Relaxed surfaces of SiFe8Co2 (R-3m)

Miller indices refer to the conventional cell with roughly a = 4.0 Å, c = 27.1 Å. A slab's termination, or an adsorbate's site, needn't be the most stable one. Unless it was free, the lattice is the bulk crystal's, which may come from another functional.

A (11-20) slab (12 Co, 48 Fe and 6 Si atoms, net moment 146.1 μB), relaxed in r2SCAN:
66
Lattice="6.8935 0 0 2.2978 9.0782 0 0 0 24.09" pbc="T T F"
Fe 6.879 2.458 6.994
Fe 4.572 3.27 7.027
Fe 2.281 4.109 7.008
Fe 6.91 4.969 7.008
Fe 4.619 5.808 7.027
Fe 2.312 6.62 6.994
Si 0 0 7.145
Fe 2.304 1.564 7.116
Fe 6.888 7.514 7.116
Co 4.62 0.84 7.177
Co 4.571 8.238 7.177
Fe 3.449 2.479 9.035
Fe 1.144 3.286 9.024
Fe 5.747 4.119 9.004
Fe 3.444 4.959 9.004
Fe 8.048 5.792 9.024
Fe 5.743 6.599 9.035
Si 3.447 0 9.095
Co 1.153 0.815 9.104
Fe 5.764 1.627 9.07
Fe 3.427 7.452 9.07
Co 8.038 8.263 9.104
Fe 4.609 3.288 11.04
Fe 2.301 4.121 11.036
Fe 6.89 4.958 11.036
Fe 4.583 5.79 11.04
Si 0 0 11.072
Co 4.603 0.819 11.056
Fe 2.312 1.62 11.054
Fe 6.912 2.485 11.053
Fe 2.279 6.594 11.053
Fe 6.879 7.458 11.054
Co 4.588 8.259 11.056
Si 3.447 0 13.018
Co 1.156 0.819 13.034
Fe 5.759 1.62 13.036
Fe 3.466 2.485 13.037
Fe 5.726 6.594 13.037
Fe 3.433 7.458 13.036
Co 8.035 8.259 13.034
Fe 1.162 3.288 13.05
Fe 5.748 4.121 13.054
Fe 3.443 4.958 13.054
Fe 8.03 5.79 13.05
Si 0 0 14.995
Co 4.6 0.815 14.986
Fe 2.317 1.627 15.02
Fe 6.874 7.452 15.02
Co 4.592 8.263 14.986
Fe 6.895 2.479 15.055
Fe 4.591 3.286 15.066
Fe 2.3 4.119 15.086
Fe 6.891 4.959 15.086
Fe 4.601 5.792 15.066
Fe 2.296 6.599 15.055
Si 3.447 0 16.945
Co 1.174 0.84 16.913
Co 8.018 8.238 16.913
Fe 5.75 1.564 16.974
Fe 3.441 7.514 16.974
Fe 3.432 2.458 17.096
Fe 1.125 3.27 17.063
Fe 5.728 4.109 17.082
Fe 3.463 4.969 17.082
Fe 8.066 5.808 17.063
Fe 5.759 6.62 17.096

A (0 1 -1 11) slab (12 Co, 48 Fe and 6 Si atoms, net moment 145.9 μB), relaxed in r2SCAN:
66
Lattice="3.98 0 0 1.99 15.5607 0 0 0 24.2648" pbc="T T F"
Fe 3.98 8.602 7.03
Fe 3.98 0.184 7.085
Fe 1.99 7.035 7.081
Fe 1.99 10.053 7.054
Fe 3.98 11.499 7.064
Fe 1.99 12.952 7.072
Fe 3.98 14.375 7.113
Fe 1.99 1.641 7.202
Co 3.98 2.976 7.244
Si 1.99 4.29 7.168
Co 3.98 5.661 7.194
Fe 1.99 8.624 9.023
Co 1.99 0.184 9.136
Fe 1.99 5.776 9.133
Fe 3.98 7.193 9.055
Fe 3.98 10.076 9.058
Fe 1.99 11.515 9.075
Fe 3.98 12.926 9.078
Fe 1.99 14.361 9.138
Si 3.98 1.574 9.179
Co 1.99 2.949 9.186
Fe 3.98 4.341 9.177
Fe 1.99 4.403 11.148
Fe 3.98 5.849 11.123
Fe 1.99 7.284 11.09
Fe 3.98 8.703 11.087
Fe 1.99 10.107 11.07
Fe 3.98 11.543 11.125
Co 1.99 12.929 11.124
Si 3.98 14.317 11.143
Co 3.98 0.156 11.151
Fe 1.99 1.545 11.155
Fe 3.98 2.979 11.188
Fe 3.98 4.441 13.141
Fe 1.99 5.887 13.117
Fe 3.98 7.311 13.077
Fe 1.99 8.745 13.11
Co 3.98 10.134 13.113
Si 1.99 11.534 13.122
Co 3.98 12.922 13.141
Fe 1.99 14.307 13.14
Fe 1.99 0.183 13.195
Fe 3.98 1.587 13.178
Fe 1.99 3.006 13.175
Fe 1.99 4.514 15.132
Fe 3.98 5.949 15.088
Co 1.99 7.341 15.078
Si 3.98 8.716 15.086
Co 1.99 10.106 15.129
Fe 3.98 11.49 15.127
Fe 3.98 0.214 15.207
Fe 1.99 1.666 15.241
Fe 3.98 3.097 15.21
Fe 1.99 12.925 15.187
Fe 3.98 14.336 15.189
Co 3.98 7.314 17.021
Co 3.98 4.629 17.07
Si 1.99 6 17.097
Fe 1.99 8.649 17.063
Fe 1.99 0.237 17.211
Fe 3.98 1.688 17.235
Fe 1.99 3.255 17.184
Fe 3.98 10.106 17.18
Fe 1.99 11.476 17.151
Fe 3.98 12.899 17.193
Fe 1.99 14.351 17.2

A (01-18) slab (10 Co, 40 Fe and 5 Si atoms, net moment 121.6 μB), relaxed in r2SCAN:
55
Lattice="3.98 0 0 0 12.9188 0 0 0 26.046" pbc="T T F"
Fe 1.99 1.298 7.243
Fe 0 2.842 7.17
Fe 0 12.854 7.495
Fe 1.99 11.315 7.762
Co 0 9.972 8.075
Si 1.99 8.619 8.256
Co 0 7.319 8.525
Fe 1.99 5.989 8.65
Fe 0 4.589 8.842
Fe 1.99 3.198 8.929
Fe 0 1.736 9.225
Fe 1.99 0.284 9.438
Fe 0 11.786 9.684
Fe 1.99 10.388 9.972
Fe 0 8.97 10.226
Co 1.99 7.583 10.439
Si 0 6.223 10.649
Co 1.99 4.843 10.815
Fe 0 3.476 11.04
Fe 1.99 2.066 11.197
Fe 0 0.674 11.447
Fe 1.99 12.185 11.672
Fe 0 10.766 11.923
Fe 1.99 9.332 12.164
Fe 0 7.928 12.42
Fe 1.99 6.5 12.608
Co 0 5.137 12.82
Si 1.99 3.767 13.023
Co 0 2.397 13.226
Fe 1.99 1.034 13.438
Fe 0 12.525 13.626
Fe 1.99 11.121 13.882
Fe 0 9.687 14.123
Fe 1.99 8.268 14.374
Fe 0 6.86 14.599
Fe 1.99 5.468 14.849
Fe 0 4.058 15.006
Co 1.99 2.692 15.231
Si 0 1.311 15.397
Co 1.99 12.87 15.607
Fe 0 11.483 15.82
Fe 1.99 10.065 16.074
Fe 0 8.667 16.362
Fe 1.99 7.25 16.608
Fe 0 5.798 16.822
Fe 1.99 4.336 17.117
Fe 0 2.945 17.204
Fe 1.99 1.545 17.396
Co 0 0.215 17.521
Si 1.99 11.834 17.79
Co 0 10.481 17.971
Fe 1.99 9.138 18.284
Fe 0 7.599 18.551
Fe 1.99 6.236 18.803
Fe 0 4.692 18.876

A (11-23) slab (12 Co, 48 Fe and 6 Si atoms, net moment 147.5 μB), relaxed in r2SCAN:
66
Lattice="6.8935 0 0 -1.1489 9.2938 0 0 0 25.6216" pbc="T T F"
Fe 0.212 4.869 7.113
Fe 4.741 5.676 7.262
Fe 2.338 6.429 7.449
Fe 0.019 7.306 7.676
Co 4.57 8.025 7.881
Si 2.295 8.843 8.026
Co 1.191 0.376 8.231
Fe 5.789 1.118 8.298
Fe 3.45 1.983 8.329
Fe 1.142 2.809 8.546
Fe 5.715 3.603 8.728
Fe 3.402 4.397 8.893
Fe 1.152 5.239 9.211
Fe 5.746 6.019 9.354
Fe 3.43 6.844 9.573
Co 1.149 7.646 9.778
Si 5.75 8.442 9.924
Co 3.459 9.236 10.094
Fe 2.325 0.752 10.241
Fe 0.008 1.586 10.39
Fe 4.591 2.364 10.544
Fe 2.298 3.191 10.729
Fe -0.014 3.982 10.939
Fe 4.579 4.799 11.115
Fe 2.286 5.59 11.331
Fe -0.012 6.428 11.508
Co 4.594 7.215 11.674
Si 2.303 8.016 11.862
Co 0.013 8.82 12.012
Fe 5.759 0.306 12.179
Fe 3.472 1.153 12.371
Fe 1.163 1.938 12.535
Fe 5.745 2.747 12.722
Fe 3.447 3.564 12.899
Fe 1.135 4.373 13.087
Fe 5.72 5.158 13.251
Fe 3.432 6.005 13.442
Co 1.136 6.785 13.61
Si 5.739 7.589 13.759
Co 3.448 8.39 13.947
Fe 1.16 9.176 14.114
Fe 0.012 0.721 14.291
Fe 4.612 1.512 14.506
Fe 2.312 2.329 14.683
Fe 0 3.12 14.892
Fe 4.6 3.947 15.078
Fe 2.29 4.725 15.232
Fe -0.027 5.559 15.38
Co 4.583 6.368 15.527
Si 2.292 7.163 15.698
Co 0 7.959 15.844
Fe 4.612 8.761 16.049
Fe 3.446 0.293 16.268
Fe 1.146 1.072 16.41
Fe 5.789 1.914 16.729
Fe 3.477 2.708 16.893
Fe 1.155 3.502 17.076
Fe 5.742 4.328 17.292
Fe 3.403 5.193 17.324
Co 1.107 5.935 17.39
Si 5.747 6.762 17.595
Co 3.472 7.58 17.74
Fe 1.13 8.299 17.946
Fe 5.705 9.176 18.173
Fe 4.451 0.636 18.359
Fe 2.086 1.442 18.509

A (11-26) slab (12 Co, 48 Fe and 6 Si atoms, net moment 148.2 μB), relaxed in r2SCAN:
66
Lattice="6.8935 0 0 2.2978 9.9123 0 0 0 24.9149" pbc="T T F"
Fe 7.192 2.145 7.127
Fe 4.82 3.092 7.359
Fe 3.576 7.691 7.373
Fe 2.392 3.777 7.695
Co 8.145 8.363 7.73
Fe 6.944 4.543 7.97
Si 5.813 9.054 8.009
Co 3.507 9.861 8.306
Fe 4.602 5.349 8.37
Fe 5.764 0.685 8.552
Fe 2.249 6.087 8.639
Fe 3.413 1.49 8.716
Fe 6.825 6.85 9.019
Fe 1.179 2.243 9.241
Co 4.579 7.573 9.448
Fe 5.759 2.996 9.508
Fe 3.449 3.748 9.836
Si 2.307 8.326 9.79
Co 6.912 9.06 10.094
Fe 1.134 4.544 10.183
Fe 4.629 9.825 10.4
Fe 5.726 5.259 10.524
Fe 6.903 0.677 10.728
Fe 3.426 6.033 10.892
Fe 4.599 1.418 11.021
Co 8.03 6.776 11.207
Fe 2.315 2.195 11.381
Si 5.756 7.516 11.576
Fe 6.894 2.947 11.702
Co 3.463 8.262 11.889
Fe 4.582 3.705 12.034
Fe 8.063 8.996 12.22
Fe 2.275 4.446 12.35
Fe 5.767 9.785 12.565
Fe 6.873 5.236 12.695
Fe 1.163 0.614 12.881
Co 4.579 5.969 13.026
Fe 5.744 1.372 13.212
Si 2.286 6.715 13.339
Fe 3.43 2.124 13.534
Co 6.906 7.456 13.708
Fe 1.146 2.901 13.894
Fe 4.617 8.199 14.023
Fe 5.735 3.642 14.186
Fe 2.317 8.972 14.391
Fe 3.414 4.407 14.515
Fe 6.908 9.687 14.732
Co 8.024 5.172 14.821
Fe 2.296 0.571 15.078
Si 5.735 5.906 15.125
Fe 6.879 1.323 15.406
Co 3.464 6.659 15.467
Fe 4.566 2.076 15.674
Fe 8.111 7.381 15.896
Fe 2.332 2.829 16.199
Fe 5.793 8.145 16.276
Fe 6.874 3.634 16.363
Fe 3.44 8.882 16.545
Co 4.535 4.371 16.609
Si 2.23 5.178 16.906
Fe 7.992 9.688 16.944
Fe 3.352 0.542 17.22
Co 6.791 5.869 17.185
Fe 4.467 6.541 17.542
Fe 0.925 1.227 17.556
Fe 5.446 2.174 17.788

A (10-17) slab (8 Co, 32 Fe and 4 Si atoms, net moment 101.4 μB), relaxed in r2SCAN:
44
Lattice="3.98 0 0 -1.99 12.1283 0 0 0 24.2406" pbc="T T F"
Co 1.99 0.709 7.199
Fe 1.99 11.116 7.28
Fe 0 8.988 7.51
Fe 1.99 6.988 7.762
Fe 0 4.857 8.086
Si 1.99 2.934 8.345
Fe 0 1.131 8.474
Fe 0 11.103 8.691
Fe 1.99 9.093 8.873
Fe 0 7.052 9.099
Co 1.99 5.099 9.367
Co 0 3.181 9.711
Fe 1.99 1.128 9.923
Fe 1.99 11.251 10.107
Fe 0 9.222 10.343
Fe 1.99 7.228 10.589
Si 0 5.278 10.868
Fe 1.99 3.318 11.083
Fe 0 1.293 11.31
Fe 0 11.4 11.514
Fe 1.99 9.387 11.728
Co 0 7.386 11.99
Co 1.99 5.443 12.251
Fe 0 3.441 12.513
Fe 1.99 1.429 12.727
Fe 1.99 11.536 12.93
Fe 0 9.51 13.158
Si 1.99 7.551 13.372
Fe 0 5.601 13.651
Fe 1.99 3.607 13.898
Fe 0 1.577 14.134
Fe 0 11.701 14.318
Co 1.99 9.648 14.53
Co 0 7.729 14.873
Fe 1.99 5.777 15.142
Fe 0 3.736 15.367
Fe 1.99 1.726 15.55
Fe 1.99 11.698 15.767
Si 0 9.895 15.895
Fe 1.99 7.971 16.155
Fe 0 5.841 16.479
Fe 1.99 3.84 16.73
Fe 0 1.713 16.961
Co 0 12.12 17.042

A (01-15) slab (8 Co, 32 Fe and 4 Si atoms, net moment 98.2 μB), relaxed in r2SCAN with the first 16 atoms held:
44
Lattice="3.98 0 0 1.99 10.7431 0 0 0 25.5524" pbc="T T F"
Fe 3.98 3.67 10.791
Co 3.98 8.359 11.039
Fe 1.99 2.351 11.316
Si 1.99 7.057 11.575
Fe 3.98 1.02 11.834
Co 3.98 5.755 12.111
Fe 3.98 10.444 12.358
Fe 1.99 4.47 12.657
Fe 1.99 9.144 12.895
Fe 3.98 3.127 13.167
Fe 3.98 7.801 13.405
Fe 1.99 1.827 13.704
Co 1.99 6.516 13.952
Fe 3.98 0.508 14.229
Si 3.98 5.214 14.487
Fe 3.98 9.92 14.746
Fe 3.98 2.185 7.184
Fe 3.98 6.832 7.485
Fe 1.99 0.597 7.658
Fe 1.99 5.47 7.879
Co 1.99 10.17 8.206
Fe 3.98 4.276 8.436
Fe 1.99 2.853 8.749
Si 3.98 8.936 8.746
Co 1.99 7.607 9.1
Fe 3.98 1.543 9.422
Fe 3.98 6.33 9.755
Fe 1.99 0.255 9.995
Fe 1.99 4.977 10.226
Fe 1.99 9.634 10.516
Co 1.99 3.931 14.991
Fe 1.99 8.593 15.292
Fe 3.98 2.603 15.52
Fe 3.98 7.276 15.831
Fe 1.99 1.271 16.059
Fe 1.99 5.932 16.427
Fe 1.99 10.714 16.747
Co 3.98 4.635 16.81
Fe 3.98 9.323 17.138
Si 1.99 3.431 17.309
Fe 1.99 8.079 17.711
Co 3.98 2.167 17.792
Fe 3.98 6.648 18.088
Fe 1.99 0.851 18.315

A (10-11) slab (12 Co, 48 Fe and 6 Si atoms, net moment 149.6 μB), relaxed in r2SCAN:
66
Lattice="7.96 0 0 -1.99 9.1506 0 0 0 24.3985" pbc="T T F"
Si 0 0.073 7.308
Fe 5.97 6.838 7.358
Fe 1.987 7.117 7.397
Fe 1.991 4.425 7.634
Fe 5.966 4.37 7.631
Fe 6.022 1.737 8.063
Fe 1.933 1.766 8.058
Co -0.012 8.471 8.36
Co 3.993 8.456 8.355
Fe 0.019 6.035 8.52
Fe 3.956 6.014 8.503
Fe 3.97 3.508 8.824
Fe 0.005 3.552 8.847
Co 3.977 1.099 9.189
Co 0 1.133 9.334
Fe 5.973 7.823 9.586
Fe 1.988 7.869 9.606
Fe 5.97 5.342 9.809
Fe 1.988 5.355 9.818
Fe 1.99 2.902 10.139
Fe 5.967 2.892 10.132
Si 2.001 0.425 10.515
Si 5.959 0.414 10.512
Fe -0.001 7.116 10.807
Fe 3.982 7.097 10.783
Fe -0.001 4.682 11.096
Fe 3.979 4.666 11.08
Fe 3.982 2.179 11.39
Fe -0.004 2.21 11.454
Co 5.976 8.924 11.749
Co 1.985 8.922 11.755
Fe 1.988 6.462 12.048
Fe 5.973 6.462 12.048
Fe 1.992 3.987 12.35
Fe 5.967 3.987 12.351
Co 1.995 1.527 12.643
Co 5.964 1.525 12.65
Fe 3.984 8.239 12.944
Fe -0.002 8.27 13.009
Fe 0.001 5.783 13.318
Fe 3.981 5.767 13.303
Fe 3.981 3.333 13.591
Fe -0.002 3.352 13.616
Si 0.011 0.884 13.887
Si 3.969 0.874 13.884
Fe 1.99 7.547 14.26
Fe 5.973 7.556 14.266
Fe 1.992 5.093 14.581
Fe 5.97 5.107 14.589
Fe 1.992 2.58 14.793
Fe 5.967 2.626 14.813
Co 5.97 0.166 15.064
Co 1.993 0.2 15.209
Fe 0.01 6.941 15.575
Fe 3.975 6.897 15.551
Fe 0.024 4.435 15.896
Fe 3.961 4.414 15.878
Co -0.013 1.993 16.044
Co 3.992 1.978 16.039
Fe 2.047 8.683 16.341
Fe 5.918 8.712 16.336
Fe 1.989 6.024 16.764
Fe 5.974 6.079 16.767
Fe 1.993 3.332 17.001
Fe 5.97 3.611 17.04
Si 5.97 1.225 17.091

A (02-21) slab (12 Co, 48 Fe and 6 Si atoms, net moment 148.2 μB), relaxed in r2SCAN:
66
Lattice="3.98 0 0 -1.99 18.1927 0 0 0 24.3007" pbc="T T F"
Fe 0 15.051 7.117
Fe 1.99 1.654 7.471
Fe 1.99 4.208 7.503
Co 0 17.437 7.473
Fe 1.99 6.716 7.654
Si 1.99 9.111 8.045
Fe 1.99 11.541 7.99
Fe 1.99 14.031 8.159
Fe 1.99 16.463 8.318
Co 0 0.686 8.496
Fe 0 3.115 8.544
Fe 0 5.621 8.657
Co 0 8.072 8.913
Fe 0 10.492 9.05
Fe 0 12.997 9.081
Fe 0 15.524 9.392
Fe 1.99 2.279 9.727
Si 0 18.016 9.677
Fe 1.99 4.738 9.822
Fe 1.99 7.229 10.013
Co 1.99 9.673 10.269
Fe 1.99 12.128 10.323
Fe 1.99 14.631 10.513
Co 1.99 17.1 10.693
Fe 0 1.342 10.849
Fe 0 3.837 10.969
Fe 0 6.289 11.082
Si 0 8.754 11.274
Fe 0 11.244 11.427
Fe 0 13.704 11.581
Fe 0 16.204 11.749
Co 1.99 0.456 11.946
Fe 1.99 2.925 12.094
Fe 1.99 5.41 12.206
Co 1.99 7.878 12.355
Fe 1.99 10.323 12.551
Fe 1.99 12.823 12.72
Fe 1.99 15.284 12.874
Si 1.99 17.773 13.027
Fe 0 2.046 13.219
Fe 0 4.497 13.331
Fe 0 6.993 13.452
Co 0 9.427 13.608
Fe 0 11.896 13.788
Fe 0 14.399 13.978
Co 0 16.854 14.032
Fe 1.99 1.106 14.288
Fe 1.99 3.596 14.478
Fe 1.99 6.056 14.574
Si 1.99 8.511 14.623
Fe 1.99 11.003 14.908
Fe 1.99 13.53 15.22
Fe 1.99 16.035 15.251
Co 0 0.263 15.387
Fe 0 2.713 15.644
Fe 0 5.219 15.757
Co 0 7.648 15.804
Fe 0 10.064 15.983
Fe 0 12.496 16.142
Fe 0 14.986 16.311
Si 0 17.416 16.256
Fe 1.99 1.619 16.646
Fe 1.99 4.126 16.797
Fe 1.99 6.681 16.829
Co 1.99 9.09 16.828
Fe 1.99 11.476 17.184

A (0001) slab (4 Co, 16 Fe and 2 Si atoms, net moment 47.7 μB), relaxed in r2SCAN with the first 10 atoms held:
22
Lattice="3.98 0 0 -1.99 3.4468 0 0 0 31.4827" pbc="T T F"
Fe 0 0 12.033
Fe 1.99 1.149 12.867
Fe 0 2.298 13.679
Fe 0 0 14.541
Co 1.99 1.149 15.334
Si 0 2.298 16.148
Co 0 0 16.962
Fe 1.99 1.149 17.755
Fe 0 2.298 18.617
Fe 0 0 19.429
Si 0 0 7.283
Co 1.99 1.149 7.935
Fe 0 2.298 8.533
Fe 0 0 9.615
Fe 1.99 1.149 10.349
Fe 0 2.298 11.177
Fe 1.99 1.149 20.27
Fe 0 2.298 21.109
Fe 0 0 21.947
Fe 1.99 1.149 22.855
Fe 0 2.298 23.589
Co 0 0 24.238
